Relaxed point defects in TlScO3 (R-3)

Each is one defect in a periodic cell, named by the atoms that it adds and removes. Nearby atoms may have rearranged, and its site needn't be the most stable one. Unless it was free, the lattice is the bulk crystal's, which may come from another functional.

O in place of one Sc atom (O37Sc11Tl12, charge -5), loosely relaxed in r2SCAN:
60
Lattice="-2.7699 7.9959 -4.8826 -5.5398 6.3968 4.8826 5.5398 6.3968 4.8826" pbc="T T T"
Tl -2.793 8.028 -2.598
Tl -0.003 9.708 -1.872
O -0.983 7.928 -1.235
O -3.559 9.637 -1.225
O -0.951 11.532 -1.156
O -3.916 12.683 -1.097
O -0.833 4.809 -1.005
Sc -2.764 11.2 -0.188
Sc -0.046 6.49 -0.133
O -3.354 6.376 -0.025
Sc 0.006 3.241 0.221
Sc -5.559 12.818 0.264
Sc 0.162 12.84 0.54
O 0.947 10.957 0.73
O -4.185 7.359 0.906
O -1.911 3.14 1.118
O 0.867 4.908 1.132
O -7.453 12.621 1.143
O 0.8 14.753 1.119
O 1.081 1.704 1.198
O 1.04 7.834 1.188
O -4.368 11.504 1.226
O -1.786 12.71 1.179
O -4.813 14.535 1.165
O -2.07 9.966 1.338
O -1.278 6.536 1.518
Tl -5.254 9.384 1.613
Tl -2.781 5.036 1.85
Tl -0.114 9.488 2
Tl -2.791 14.404 1.986
O 1.163 12.718 2.585
Tl 2.808 11.188 2.832
Tl -0.014 16.126 2.857
Tl -2.841 11.24 2.985
Tl 0.106 6.332 3.094
O -3.402 15.845 3.6
O -3.514 6.328 3.738
O 1.593 9.561 3.736
O 2.085 6.32 3.789
O 4.6 8.254 3.793
O -0.817 11.016 3.832
O -3.659 13.059 3.79
O -1.031 14.349 3.763
O -0.93 17.868 3.758
O -3.897 19.2 3.802
O -0.912 8.207 3.862
O -3.858 9.511 3.854
Sc 0.146 12.727 4.426
Sc 2.783 8.092 4.633
Sc -2.796 17.595 4.597
Sc -2.798 8.014 4.712
Sc -0.028 9.601 5.199
Sc -2.689 14.447 5.154
O -1.572 12.933 6.029
O -2.129 16.193 6.012
O 1.131 8.12 6.051
O -1.864 9.368 6.159
O 0.608 11.188 6.237
Tl -2.717 11.254 6.935
Tl 0.004 12.895 7.756

O in place of one Sc atom (O37Sc11Tl12, charge +2, atomic moments summing to 0.8 μB), loosely relaxed in r2SCAN:
60
Lattice="-2.7699 7.9959 -4.8826 -5.5398 6.3968 4.8826 5.5398 6.3968 4.8826" pbc="T T T"
Tl -2.763 7.999 -2.709
Tl 0.046 9.676 -2.043
O -0.981 7.905 -1.383
O -3.56 9.587 -1.338
O -0.931 11.454 -1.204
O -3.961 12.738 -1.232
O -0.751 4.741 -1.097
Sc -2.83 11.18 -0.388
Sc -0.005 6.493 -0.316
Sc -0.002 3.245 0.315
Sc -5.577 12.813 0.32
Sc 0.028 12.756 0.29
O -2.877 7.773 0.664
O 1.128 1.696 1.102
O -1.885 3.035 1.092
O -2.039 6.788 1.073
O -4.146 7.665 1.142
O 1.126 11.213 1.139
O -4.414 11.284 1.13
O -7.435 12.584 1.145
O 0.815 14.52 1.098
O -4.74 14.558 1.059
O 0.648 5.014 1.215
O 0.868 7.731 1.174
O -1.932 9.966 1.159
O -1.881 12.527 1.153
Tl 0.06 9.549 2.018
Tl -5.524 9.684 2.049
Tl -2.784 14.376 2.002
Tl -2.867 4.696 2.065
Tl 2.794 11.145 2.906
Tl -2.765 11.24 2.914
Tl -0.041 15.934 2.905
Tl 0.069 6.397 3.02
O 1.694 12.876 3.467
O -3.553 6.249 3.7
O 2.097 6.26 3.736
O -0.915 8.209 3.674
O 4.683 8.274 3.664
O -3.916 9.542 3.676
O 1.631 9.459 3.739
O -3.488 15.829 3.732
O -3.93 18.999 3.715
O -0.749 11.03 3.761
O -3.669 13.019 3.759
O -1.128 14.237 3.768
O -0.905 17.78 3.777
Sc -2.815 7.996 4.578
Sc 2.821 8.012 4.625
Sc 0.033 12.706 4.585
Sc -2.757 17.557 4.633
Sc 0.01 9.56 5.166
Sc -2.739 14.37 5.184
O -1.907 9.414 6.001
O 1.158 8.055 6.061
O 0.724 11.299 6.055
O -1.526 12.932 6.114
O -1.981 16.085 6.067
Tl -2.791 11.239 6.85
Tl -0.076 12.726 7.948

O in place of one Sc atom (O37Sc11Tl12, charge -2, atomic moments summing to 0.9 μB), loosely relaxed in r2SCAN:
60
Lattice="-2.7699 7.9959 -4.8826 -5.5398 6.3968 4.8826 5.5398 6.3968 4.8826" pbc="T T T"
Tl -2.753 7.989 -2.657
Tl 0.004 9.641 -2.032
O -0.932 7.869 -1.33
O -3.531 9.632 -1.317
O -0.712 4.68 -1.186
O -0.914 11.467 -1.214
O -3.934 12.721 -1.175
Sc 0.017 6.424 -0.355
Sc -2.787 11.167 -0.263
Sc 0.011 3.188 0.267
Sc -5.589 12.817 0.313
Sc 0.025 12.815 0.276
O -1.721 6.354 1.023
O -1.876 12.757 1.043
O 1.13 1.665 1.108
O -1.877 3.039 1.098
O 1.087 11.227 1.07
O -7.443 12.575 1.142
O -4.783 14.541 1.089
O 0.777 14.529 1.142
O 0.675 4.95 1.185
O 0.893 7.714 1.154
O -4.437 11.341 1.151
O -4.875 7.696 1.269
O -1.986 10.076 1.259
O -2.077 7.574 1.478
Tl -0.059 9.518 1.909
Tl -5.448 9.605 1.95
Tl -2.784 14.458 1.961
Tl -2.875 4.694 2.075
Tl 2.768 11.126 2.88
Tl -2.703 11.267 2.922
Tl -0.001 15.938 2.906
Tl 0.107 6.323 3.004
O 1.777 12.883 3.555
O -3.542 6.222 3.722
O 2.139 6.292 3.699
O -0.868 8.145 3.733
O 4.62 8.27 3.745
O 1.62 9.426 3.665
O -3.655 13.015 3.711
O -1.132 14.268 3.734
O -3.488 15.847 3.705
O -3.881 19.083 3.694
O -3.878 9.54 3.754
O -0.697 11.063 3.762
O -0.91 17.763 3.782
Sc -2.798 7.968 4.542
Sc 2.807 8.018 4.644
Sc 0.093 12.809 4.637
Sc -2.789 17.586 4.643
Sc 0.009 9.6 5.091
Sc -2.747 14.382 5.159
O -1.855 9.337 6.005
O 0.724 11.283 6.031
O -1.733 12.822 5.993
O 1.164 8.155 6.068
O -2.035 16.106 6.054
Tl -2.784 11.156 6.808
Tl -0.072 12.819 7.801

O in place of one Tl atom (O37Sc12Tl11, charge +1), loosely relaxed in r2SCAN:
60
Lattice="-2.7699 7.9959 -4.8826 -5.5398 6.3968 4.8826 5.5398 6.3968 4.8826" pbc="T T T"
O -2.147 6.774 -3.872
O -2.073 9.155 -3.891
O -2.79 8.006 -3.407
Tl -0.062 9.508 -2
O -0.76 4.697 -1.16
O -0.901 11.375 -1.154
O -3.894 12.716 -1.096
O -1.024 7.913 -1.033
O -3.572 9.563 -1.002
Sc 0.034 6.409 -0.225
Sc -2.764 11.211 -0.189
Sc -2.772 7.989 0.113
Sc -0.092 3.224 0.173
Sc 0.029 12.727 0.205
Sc -5.508 12.847 0.213
O 1.322 14.449 0.984
O 1.148 11.276 1.127
O -4.804 14.541 1.147
O -1.891 2.968 1.161
O 0.738 4.852 1.184
O -1.6 6.498 1.186
O -4.64 7.761 1.187
O 0.978 7.753 1.234
O -2.056 9.723 1.238
O -1.783 12.584 1.197
O -4.434 11.384 1.251
Tl -2.79 4.84 1.926
Tl -5.513 9.603 1.908
Tl -0.018 9.574 1.981
Tl -2.741 14.37 2.004
Tl 0.051 6.348 2.91
Tl 2.73 11.285 2.876
Tl 0.078 16.031 2.94
Tl -2.781 11.166 2.965
O -3.464 6.268 3.641
O 4.572 8.297 3.612
O -3.936 19.046 3.608
O 1.61 9.522 3.742
O -1.077 14.338 3.748
O -3.503 15.83 3.702
O 2.07 6.276 3.828
O -0.844 8.178 3.758
O -3.916 9.436 3.842
O -0.769 11.008 3.8
O -3.618 13.021 3.777
O -0.938 17.864 3.822
O 1.832 12.906 3.867
Sc -2.678 7.946 4.508
Sc 2.744 8.081 4.537
Sc -2.843 17.539 4.492
Sc -0.016 12.766 4.653
Sc 0.002 9.559 5.2
Sc -2.738 14.429 5.182
O 1.24 8.048 6.089
O -1.964 9.255 6.06
O 0.678 11.271 6.108
O -1.662 12.908 6.073
O -2.041 16.295 6.051
Tl -2.756 11.169 6.816
Tl -0.011 12.822 7.827

O in place of one Tl atom (O37Sc12Tl11, charge -1), loosely relaxed in r2SCAN:
60
Lattice="-2.7699 7.9959 -4.8826 -5.5398 6.3968 4.8826 5.5398 6.3968 4.8826" pbc="T T T"
O -2.512 7.993 -3.985
O -1.695 9.242 -3.874
Tl -0.084 9.469 -2.02
O -0.744 4.656 -1.182
O -0.884 11.353 -1.17
O -3.849 12.658 -1.151
O -1.022 7.866 -1.016
O -3.518 9.533 -0.982
Sc 0.041 6.366 -0.23
Sc -2.713 11.189 -0.214
Sc -2.745 7.983 0.134
Sc -0.046 3.149 0.206
Sc -5.43 12.804 0.2
Sc 0.013 12.853 0.313
O -1.87 2.984 1.137
O 0.74 4.819 1.142
O -7.346 13.142 1.068
O -4.701 14.522 1.104
O 0.433 14.574 1.143
O -1.618 6.444 1.178
O -4.634 7.771 1.223
O 0.942 7.755 1.208
O -1.996 9.714 1.223
O -4.409 11.336 1.241
O 1.201 11.35 1.18
O -1.849 12.562 1.206
Tl -2.822 4.768 1.934
Tl -5.542 9.589 1.933
Tl 0.035 9.62 1.986
Tl -2.695 14.416 2.023
Tl -0.026 6.364 2.875
Tl -2.791 11.18 2.939
Tl 2.745 11.321 2.913
Tl 0.164 15.909 2.874
O -3.41 6.238 3.625
O 1.983 6.242 3.695
O -0.88 8.223 3.708
O 4.563 8.233 3.707
O 1.587 9.562 3.745
O -3.541 15.869 3.75
O -3.915 19.095 3.724
O -3.913 9.442 3.766
O -0.79 11.087 3.783
O -3.638 13.03 3.773
O -1.127 14.34 3.813
O -0.874 17.772 3.792
O 1.808 12.92 3.921
Sc -2.7 7.947 4.52
Sc -2.793 17.563 4.522
Sc 2.671 7.985 4.627
Sc -0.046 12.797 4.708
Sc -0.057 9.606 5.164
Sc -2.767 14.428 5.191
O -1.991 9.3 6.035
O 1.051 8.182 6.079
O 0.639 11.295 6.142
O -1.688 12.919 6.111
O -2.051 16.273 6.071
Tl -2.774 11.173 6.89
Tl 0.01 12.818 7.892

O in place of one Tl atom (O37Sc12Tl11, charge -3), loosely relaxed in r2SCAN:
60
Lattice="-2.7699 7.9959 -4.8826 -5.5398 6.3968 4.8826 5.5398 6.3968 4.8826" pbc="T T T"
Tl -0.169 9.498 -2.049
O -2.925 9.539 -1.544
O -0.735 4.612 -1.162
O -3.881 12.653 -1.17
O -0.837 11.425 -1.142
O -0.942 7.794 -1.022
O -4.058 9.554 -0.537
Sc 0.048 6.284 -0.23
Sc -2.731 11.206 -0.243
Sc -2.7 7.978 0.051
Sc 0.022 3.087 0.293
Sc -5.581 12.753 0.27
Sc 0.064 12.838 0.284
O 1.267 1.772 1.085
O -1.897 2.964 1.11
O -1.977 9.711 1.144
O 1.148 11.273 1.124
O -7.347 12.374 1.057
O -1.833 12.588 1.138
O -4.78 14.488 1.105
O 0.588 14.58 1.078
O 0.737 4.836 1.192
O -1.641 6.458 1.157
O 0.962 7.691 1.213
O -4.629 7.699 1.263
O -4.382 11.388 1.286
Tl -5.518 9.59 1.939
Tl 0.061 9.563 1.922
Tl -2.784 4.784 1.951
Tl -2.808 14.368 1.996
Tl -0.025 15.889 2.694
Tl 2.816 11.375 2.807
Tl -0.017 6.361 2.909
Tl -2.727 11.154 2.894
O -0.877 17.731 3.623
O -3.466 6.229 3.708
O 2.039 6.243 3.655
O -0.889 8.228 3.657
O 4.628 8.201 3.707
O -3.896 9.475 3.677
O 1.677 9.574 3.662
O -0.72 11.091 3.698
O -1.141 14.249 3.711
O -3.584 15.798 3.701
O -3.863 19.079 3.714
O -3.644 12.946 3.757
O 1.821 12.967 3.852
Sc 2.742 7.989 4.526
Sc -2.766 7.992 4.604
Sc -2.723 17.529 4.569
Sc 0.003 12.793 4.678
Sc 0.013 9.608 5.074
Sc -2.766 14.346 5.129
O 1.04 8.065 5.925
O -1.803 9.375 5.984
O -2.01 16.035 5.988
O 0.708 11.275 6.061
O -1.665 12.855 6.057
Tl -2.754 11.125 6.865
Tl 0.022 12.782 7.839

O in place of one Tl atom (O37Sc12Tl11, charge -5), loosely relaxed in r2SCAN:
60
Lattice="-2.7699 7.9959 -4.8826 -5.5398 6.3968 4.8826 5.5398 6.3968 4.8826" pbc="T T T"
Tl -0.426 9.454 -2.112
O -2.612 9.581 -1.551
O -0.729 4.609 -1.208
O -3.883 12.621 -1.18
O -0.998 7.654 -1.069
O -0.805 11.489 -1.134
Sc -2.798 11.105 -0.251
Sc 0.04 6.267 -0.219
O -4.387 9.548 -0.109
Sc -2.774 8.067 -0.023
Sc 0.027 3.088 0.188
Sc -5.551 12.778 0.278
Sc 0.033 12.836 0.294
O -7.349 12.394 1.023
O -1.847 2.956 1.108
O 1.152 11.297 1.136
O -4.773 14.537 1.099
O 0.634 14.583 1.08
O 0.755 4.787 1.174
O -1.642 6.414 1.165
O 0.945 7.686 1.213
O -1.953 9.704 1.17
O -1.823 12.63 1.157
O -4.612 7.53 1.359
O -4.34 11.561 1.363
Tl -5.482 9.589 1.821
Tl -2.813 4.747 1.949
Tl 0.088 9.57 1.934
Tl -2.791 14.451 2.033
Tl 2.834 11.421 2.794
Tl 0.348 15.826 2.812
Tl -0.022 6.314 2.89
Tl -2.71 11.223 2.881
O -0.843 8.209 3.641
O 4.573 8.224 3.649
O -3.872 9.505 3.595
O -0.862 17.721 3.61
O -3.411 6.209 3.688
O 2.023 6.28 3.68
O 1.686 9.599 3.675
O -0.722 11.082 3.705
O -1.137 14.256 3.734
O -3.664 15.814 3.71
O -3.845 19.099 3.724
O -3.65 12.971 3.792
O 1.76 12.994 3.813
Sc -2.748 8.004 4.531
Sc -2.698 17.51 4.528
Sc 2.724 8.01 4.581
Sc -0.022 12.777 4.725
Sc 0.006 9.581 5.08
Sc -2.779 14.359 5.12
O -4.338 8.06 5.718
O -1.845 9.376 5.935
O 1.08 8.104 5.958
O -2.051 16.058 5.984
O 0.677 11.22 6.065
O -1.709 12.849 6.056
Tl -2.735 11.119 6.891
Tl 0.039 12.799 7.913

O in place of one Tl atom (O37Sc12Tl11, charge -2, atomic moments summing to 0.9 μB), loosely relaxed in r2SCAN:
60
Lattice="-2.7699 7.9959 -4.8826 -5.5398 6.3968 4.8826 5.5398 6.3968 4.8826" pbc="T T T"
Tl -0.139 9.507 -2.048
O -2.851 9.487 -1.64
O -0.742 4.631 -1.158
O -3.86 12.64 -1.164
O -0.815 11.438 -1.133
O -1.014 7.862 -0.962
O -3.922 9.571 -0.758
Sc 0.037 6.304 -0.232
Sc -2.668 11.247 -0.218
Sc 0.024 3.109 0.283
Sc -2.694 7.867 0.254
Sc -5.569 12.743 0.27
Sc 0.088 12.853 0.283
O 1.271 1.806 1.11
O -1.88 2.954 1.126
O -1.994 9.701 1.131
O 1.145 11.282 1.143
O -7.323 12.356 1.078
O -1.823 12.592 1.134
O -4.809 14.481 1.113
O 0.588 14.589 1.095
O 0.746 4.859 1.167
O -1.628 6.42 1.205
O 0.941 7.693 1.212
O -4.624 7.77 1.208
O -4.364 11.339 1.232
Tl 0.057 9.57 1.926
Tl -2.785 4.738 1.97
Tl -5.569 9.619 1.956
Tl -2.84 14.349 1.982
Tl -0.145 15.877 2.669
Tl 2.795 11.4 2.824
Tl 0.004 6.36 2.932
Tl -2.748 11.141 2.9
O 2.067 6.248 3.643
O -0.868 17.701 3.645
O -3.474 6.215 3.695
O -0.904 8.226 3.653
O 4.637 8.201 3.702
O -3.91 9.456 3.661
O 1.676 9.577 3.671
O -0.733 11.097 3.689
O -3.675 12.949 3.732
O -1.169 14.233 3.712
O -3.581 15.8 3.696
O -3.847 19.082 3.725
O 1.845 12.979 3.902
Sc 2.752 7.996 4.52
Sc -2.774 7.99 4.599
Sc -2.739 17.529 4.592
Sc -0.003 12.798 4.664
Sc 0.005 9.623 5.068
Sc -2.781 14.334 5.137
O 1.008 8.059 5.907
O -1.806 9.378 5.975
O -2.036 16.018 5.987
O 0.708 11.292 6.072
O -1.649 12.861 6.057
Tl -2.745 11.126 6.863
Tl 0.02 12.786 7.83

O in place of one Tl atom (O37Sc12Tl11, charge -4, atomic moments summing to 0.9 μB), loosely relaxed in r2SCAN:
60
Lattice="-2.7699 7.9959 -4.8826 -5.5398 6.3968 4.8826 5.5398 6.3968 4.8826" pbc="T T T"
Tl -0.23 9.489 -2.071
O -2.844 9.567 -1.63
O -0.728 4.624 -1.189
O -0.85 11.423 -1.151
O -3.889 12.641 -1.172
O -0.974 7.778 -1.043
Sc -2.8 11.132 -0.253
Sc 0.032 6.294 -0.235
O -4.298 9.539 -0.192
Sc -2.765 8.033 -0.001
Sc 0.019 3.101 0.229
Sc -5.569 12.779 0.28
Sc 0.04 12.819 0.28
O -7.354 12.394 1.039
O -1.874 2.969 1.093
O -1.969 9.705 1.143
O 1.153 11.273 1.121
O -1.836 12.592 1.136
O -4.757 14.522 1.107
O 0.611 14.556 1.07
O 0.738 4.83 1.169
O -1.655 6.447 1.15
O 0.954 7.694 1.208
O -4.626 7.576 1.34
O -4.366 11.507 1.358
Tl -5.467 9.583 1.847
Tl 0.063 9.564 1.926
Tl -2.8 4.769 1.952
Tl -2.762 14.413 2.008
Tl 2.826 11.378 2.796
Tl 0.234 15.852 2.772
Tl -0.025 6.336 2.889
Tl -2.719 11.2 2.894
O -3.884 9.485 3.629
O -0.856 17.733 3.616
O -3.451 6.231 3.719
O 2.027 6.246 3.662
O -0.867 8.213 3.656
O 4.607 8.211 3.684
O 1.681 9.571 3.659
O -0.723 11.077 3.701
O -1.128 14.251 3.718
O -3.606 15.81 3.705
O -3.867 19.071 3.707
O -3.651 12.973 3.774
O 1.791 12.967 3.831
Sc -2.692 17.523 4.542
Sc -2.752 8.002 4.573
Sc 2.739 7.988 4.564
Sc -0.013 12.774 4.699
Sc 0.024 9.585 5.08
Sc -2.765 14.353 5.123
O -4.28 8.162 5.891
O 1.086 8.091 5.958
O -1.81 9.378 5.966
O -2.006 16.048 5.983
O 0.692 11.239 6.063
O -1.691 12.848 6.051
Tl -2.757 11.12 6.863
Tl 0.016 12.777 7.882

Sc in place of one O atom (O35Sc13Tl12, charge +1), loosely relaxed in r2SCAN:
60
Lattice="-2.7699 7.9959 -4.8826 -5.5398 6.3968 4.8826 5.5398 6.3968 4.8826" pbc="T T T"
Tl -2.702 7.972 -2.983
Tl -0.023 9.454 -1.963
O -0.72 4.78 -1.334
O -1.171 11.266 -1.191
O -3.749 12.498 -1.186
O -1.078 7.921 -0.838
Sc -0.04 3.159 -0.371
Sc -0.009 6.351 -0.195
Sc -5.612 12.798 0.235
Sc -2.709 11.309 0.253
Sc 0.027 12.831 0.285
Sc -2.692 7.759 0.445
O 1.114 2.119 1.012
O -1.623 3.023 1.057
O 0.71 4.773 1.134
O -4.658 7.751 1.132
O 1.091 11.253 1.119
O -7.378 12.395 1.093
O 0.562 14.495 1.115
O -2.111 9.633 1.169
O -4.798 14.531 1.155
O -1.64 6.294 1.308
O 0.891 7.689 1.27
O -4.45 11.396 1.259
O -1.792 12.624 1.333
Tl -5.579 9.612 1.617
Tl -2.912 4.616 1.949
Tl -0.013 9.578 1.952
Tl -2.689 14.517 2.056
Sc 0.039 3.279 2.302
Tl 2.731 11.202 2.855
Tl -0.052 6.453 3.023
Tl -2.807 11.218 3.177
Tl 0.418 15.825 3.268
O -3.867 9.388 3.426
O 4.487 8.152 3.523
O 1.982 6.187 3.687
O -3.513 6.297 3.746
O -0.967 8.266 3.702
O 1.639 9.518 3.734
O -0.743 11.047 3.691
O -0.919 17.874 3.67
O -3.953 19.066 3.709
O -3.732 13.024 3.781
O -1.189 14.271 3.773
O -3.574 15.819 3.751
O 1.888 12.932 3.909
Sc -2.766 17.57 4.54
Sc -2.801 8.027 4.642
Sc -0.03 12.773 4.597
Sc 2.725 7.948 4.697
Sc -0.005 9.586 5.132
Sc -2.811 14.35 5.196
O 1.106 8.156 6.004
O -1.657 12.858 6.016
O -2.095 16.094 5.999
O -1.862 9.37 6.061
O 0.632 11.317 6.075
Tl -2.709 11.193 6.858
Tl 0.005 12.774 7.79

Sc in place of one O atom (O35Sc13Tl12, charge +3), loosely relaxed in r2SCAN:
60
Lattice="-2.7699 7.9959 -4.8826 -5.5398 6.3968 4.8826 5.5398 6.3968 4.8826" pbc="T T T"
Tl -2.77 7.879 -2.95
Tl 0.025 9.535 -1.945
O -0.731 4.731 -1.332
O -1.166 11.3 -1.178
O -3.732 12.523 -1.156
O -1.241 7.916 -1.14
Sc -0.057 3.141 -0.319
Sc -0.048 6.378 -0.286
Sc -2.677 11.324 0.298
Sc -5.57 12.798 0.268
Sc 0.054 12.809 0.263
Sc -2.712 7.793 0.422
O -1.647 3.048 1.077
O 0.732 4.725 1.074
O -4.645 7.744 1.102
O 1.106 11.26 1.124
O -7.408 12.532 1.122
O 0.798 14.486 1.064
O 0.94 1.798 1.2
O -1.632 6.324 1.235
O 0.813 7.721 1.179
O -2.097 9.609 1.158
O -4.776 14.517 1.175
O -4.43 11.364 1.289
O -1.728 12.621 1.366
Tl -5.571 9.588 1.654
Tl -2.915 4.652 1.978
Tl -0.029 9.608 1.987
Tl -2.68 14.494 2.049
Sc 0.016 3.34 2.333
Tl 2.721 11.149 2.875
Tl -0.037 6.481 2.967
Tl -2.827 11.196 3.213
Tl 0.404 15.882 3.272
O 4.497 8.168 3.519
O -3.865 9.358 3.556
O 1.982 6.209 3.713
O -3.508 6.257 3.738
O -0.964 8.239 3.743
O 1.616 9.489 3.743
O -0.763 11.025 3.721
O 1.88 13.03 3.729
O -3.543 15.839 3.746
O -0.883 17.847 3.726
O -3.941 19.055 3.684
O -3.733 13.028 3.779
O -1.173 14.322 3.786
Sc -2.755 17.58 4.549
Sc -0.045 12.789 4.556
Sc -2.775 7.959 4.66
Sc 2.729 7.962 4.683
Sc -0.019 9.568 5.173
Sc -2.817 14.381 5.194
O 1.163 8.15 6.043
O 0.664 11.334 6.039
O -1.653 12.876 6
O -2.084 16.139 6.013
O -1.938 9.352 6.071
Tl -2.71 11.232 6.852
Tl 0.001 12.779 7.767

Sc in place of one O atom (O35Sc13Tl12, charge +5), loosely relaxed in r2SCAN:
60
Lattice="-2.7699 7.9959 -4.8826 -5.5398 6.3968 4.8826 5.5398 6.3968 4.8826" pbc="T T T"
Tl -2.699 7.878 -2.969
Tl 0.032 9.569 -1.892
O -0.767 4.706 -1.274
O -1.227 7.945 -1.128
O -1.117 11.335 -1.112
O -3.699 12.517 -1.113
Sc -0.094 3.109 -0.27
Sc -0.032 6.378 -0.295
Sc -5.531 12.759 0.261
Sc 0.086 12.829 0.289
Sc -2.685 7.807 0.441
Sc -2.631 11.369 0.356
O 0.76 4.738 1.072
O -4.626 7.777 1.072
O 1.123 11.27 1.124
O -7.383 12.509 1.097
O -1.584 6.341 1.237
O 0.83 7.739 1.18
O -2.1 9.624 1.176
O -4.873 14.49 1.191
O 0.776 14.578 1.166
O 0.927 1.806 1.256
O -1.659 2.959 1.3
O -4.4 11.36 1.32
O -1.667 12.651 1.412
Tl -5.578 9.6 1.65
Tl -2.867 4.724 1.964
Tl -0.03 9.619 1.978
Tl -2.863 14.359 2.031
Sc 0.129 3.427 2.378
Tl -0.168 15.91 2.74
Tl 2.72 11.179 2.876
Tl -0.029 6.509 2.971
Tl -2.831 11.118 3.27
O 4.481 8.158 3.531
O -3.924 9.317 3.584
O -3.49 6.206 3.72
O 2.004 6.188 3.683
O -0.984 8.242 3.749
O -0.753 11.022 3.733
O 1.899 13.115 3.688
O -3.5 15.83 3.711
O -0.809 17.726 3.704
O -3.909 19.097 3.719
O 1.621 9.507 3.753
O -3.699 13.001 3.789
O -1.152 14.33 3.763
Sc 2.689 7.938 4.519
Sc 0 12.805 4.543
Sc -2.773 17.575 4.574
Sc -2.79 7.94 4.666
Sc -0.037 9.578 5.166
Sc -2.811 14.384 5.207
O 1.089 8.024 5.966
O 0.706 11.331 6.024
O -1.608 12.901 5.993
O -2.09 16.136 6.022
O -1.945 9.342 6.081
Tl -2.645 11.248 6.841
Tl 0.033 12.8 7.74

Sc in place of one O atom (O35Sc13Tl12, charge -1), loosely relaxed in r2SCAN:
60
Lattice="-2.7699 7.9959 -4.8826 -5.5398 6.3968 4.8826 5.5398 6.3968 4.8826" pbc="T T T"
Tl -2.671 7.851 -3.199
Sc -2.764 11.032 -2.377
Tl 0.018 9.501 -1.891
O -0.759 4.711 -1.211
O -0.987 11.413 -1.125
O -3.682 12.539 -1.084
O -1.022 7.87 -0.94
O -3.006 9.686 -0.775
Sc 0.059 3.193 -0.23
Sc -0.077 6.317 -0.107
Sc -2.809 7.818 0.116
Sc -2.704 11.357 0.274
Sc -5.545 12.794 0.266
Sc 0.087 12.803 0.358
O 1.209 2.117 1.181
O -1.556 2.975 1.188
O -4.617 7.766 1.156
O 1.193 11.269 1.157
O -7.171 12.158 1.198
O -4.78 14.518 1.231
O 0.545 14.487 1.206
O 0.659 4.745 1.286
O -1.735 6.418 1.267
O 0.866 7.65 1.31
O -4.342 11.393 1.376
O -1.705 12.584 1.438
Tl -5.562 9.643 1.681
Tl -0.473 9.575 1.65
Tl -2.831 4.695 1.945
Tl -2.718 14.472 2.064
Tl 2.679 11.097 2.855
Tl 0.024 6.467 3.016
Tl -2.728 11.36 3.328
Tl 0.055 15.79 3.268
O -3.757 9.453 3.524
O -0.945 18.067 3.649
O 4.608 8.154 3.658
O 2.043 6.225 3.77
O -0.911 8.198 3.835
O -0.719 11.015 3.822
O 1.817 12.932 3.812
O -3.869 13.024 3.817
O -1.387 13.968 3.821
O -3.523 15.812 3.802
O -3.861 19.098 3.81
O -3.47 6.351 3.853
O 1.764 9.52 3.943
Sc -2.725 17.562 4.612
Sc -2.719 8.043 4.714
Sc -0.048 12.742 4.689
Sc 2.791 7.939 4.772
Sc 0.059 9.568 5.143
Sc -2.866 14.289 5.267
O -2.07 15.977 6.034
O 1.124 8.118 6.081
O 0.675 11.324 6.118
O -1.665 12.832 6.145
O -1.786 9.362 6.162
Tl -2.725 11.157 6.969
Tl 0.068 12.764 7.836

Sc in place of one O atom (O35Sc13Tl12, charge +4, atomic moments summing to 0.7 μB), loosely relaxed in r2SCAN:
60
Lattice="-2.7699 7.9959 -4.8826 -5.5398 6.3968 4.8826 5.5398 6.3968 4.8826" pbc="T T T"
Tl -2.735 7.881 -2.952
Tl 0.026 9.555 -1.919
O -0.745 4.724 -1.314
O -1.146 11.323 -1.155
O -1.239 7.934 -1.138
O -3.724 12.511 -1.145
Sc -0.063 3.132 -0.311
Sc -0.045 6.38 -0.294
Sc -2.656 11.343 0.32
Sc -5.552 12.784 0.266
Sc 0.064 12.816 0.275
Sc -2.704 7.804 0.428
O -1.646 3.024 1.146
O 0.746 4.732 1.075
O -4.641 7.758 1.082
O 1.109 11.263 1.128
O -7.397 12.523 1.11
O 0.801 14.523 1.106
O 0.94 1.803 1.221
O -1.61 6.34 1.235
O 0.814 7.73 1.181
O -2.096 9.616 1.165
O -4.815 14.504 1.183
O -4.416 11.362 1.296
O -1.705 12.631 1.386
Tl -5.572 9.595 1.633
Tl -2.888 4.697 1.962
Tl -0.032 9.609 1.999
Tl -2.77 14.438 2.032
Sc 0.062 3.376 2.344
Tl 2.721 11.161 2.874
Tl -0.027 6.486 2.966
Tl 0.085 15.887 2.981
Tl -2.825 11.168 3.241
O 4.492 8.168 3.518
O -3.879 9.34 3.563
O -3.497 6.238 3.728
O 1.994 6.209 3.712
O -0.756 11.008 3.741
O 1.886 13.066 3.711
O -3.528 15.835 3.735
O -0.863 17.812 3.707
O -3.93 19.074 3.702
O -0.952 8.229 3.769
O 1.623 9.495 3.762
O -3.726 13.017 3.78
O -1.197 14.285 3.764
Sc 2.724 7.958 4.616
Sc -0.025 12.785 4.555
Sc -2.774 17.579 4.566
Sc -2.775 7.953 4.663
Sc -0.01 9.56 5.195
Sc -2.825 14.378 5.206
O 0.682 11.332 6.039
O -1.636 12.885 6.003
O -2.088 16.135 6.011
O 1.184 8.105 6.079
O -1.932 9.342 6.084
Tl -2.68 11.236 6.85
Tl 0.015 12.791 7.76
